Crystal record: Zr3VS8 (R-3m)

The starting structure is a guess, made by putting other elements into a known structure and scaling its cell.

How was it computed?
r2SCAN+D3(BJ): meta-GGA DFT (our DFT code), gave the structure
rVV10: plane-wave DFT (our DFT code), relaxed for itself
PBEsol+SOC: plane-wave DFT (VASP), at the r2SCAN+D3(BJ) geometry

Computing times, on virtual CPUs of a shared AMD EPYC server
Method | k-points | One run
r2SCAN+D3(BJ) (our DFT code) | 6×6×6 | 1.8 min on 1 CPU
r2SCAN+D3(BJ) (GPAW) | 6×6×6 | not given
rVV10 (our DFT code) | 6×6×6 | 69 s on 1 CPU
PBEsol+SOC (VASP) | 6×6×6 | not given
v2-sregTM (VASP) | 6×6×6 | not given
r2SCAN+rVV10 (our DFT code) | 6×6×6 | 56 s on 4 CPUs
PBEsol+DMFT (w2dynamics) | 6×6×6 | not given
One run is the wall time to compute the 12-atom cell from scratch, at fixed geometry with those k-points, plus any analysis of its bands, orbitals and charges, which differs between methods. DMFT's k-points and times are for primitive cells, which can have fewer atoms, and one run covers its bands and all the iterations of its loop.

r2SCAN+D3(BJ) tends to overstate a metal's moments. The formation energy's elemental references include the S8 molecule. Bulk Zr3VS8 was computed with parallel spins. At its relaxed geometry under rVV10, the lower of two antiparallel starts ends within 15 meV per magnetic atom, so the true order is left open. The k-mesh alone can make changes of about 3% in the density of states, so its trend here is hardly resolved.

What does the calculation predict?
Method | Formation energy (eV/atom) | Spin moment per atom (μB) | Volume per atom (Å³) | Bulk modulus (GPa)
r2SCAN+D3(BJ) | −1.619 | 0.08 | 22.05 | n/a
rVV10 | −1.459 | 0.08 | 22.38 | 38
PBEsol+SOC | n/a | 0.08 | n/a | n/a

It has no band gap in r2SCAN+D3(BJ), and the states at the Fermi level are mainly V d and S p. The hybrid HSEsol in our DFT code has no result, as its electronic state failed the program's own checks. The hybrid HSE06+D3(BJ) in our DFT code has no result, as its electronic state failed the program's own checks. Dynamical mean-field theory (PBEsol+DMFT in w2dynamics; U = 4.9 eV and J = 0.64 eV on V d; a static U of 3 eV on S p) describes the paramagnet at 600 K. Such results depend on U and J, and some true Mott insulators stay metals. The paramagnet is a metal whose quasiparticles are damped, so its mass enhancement is rough. It has a mass enhancement of 1.9 and unscreened d moments of up to 1.0 μB.

What is known of its stability?
At 0 K, rVV10 finds no imaginary vibration at the zone centre.

Where are the atoms?
{"space_group": "R-3m (No. 166, hexagonal axes)", "abc_angstrom": [7.175, 7.175, 17.806], "angles": [90, 90, 120], "sites": [["S", "6c", 0, 0, 0.2507], ["S", "18h", 0.1582, 0.3164, 0.0795], ["V", "3a", 0, 0, 0], ["Zr", "9e", 0, 0.5, 0]]}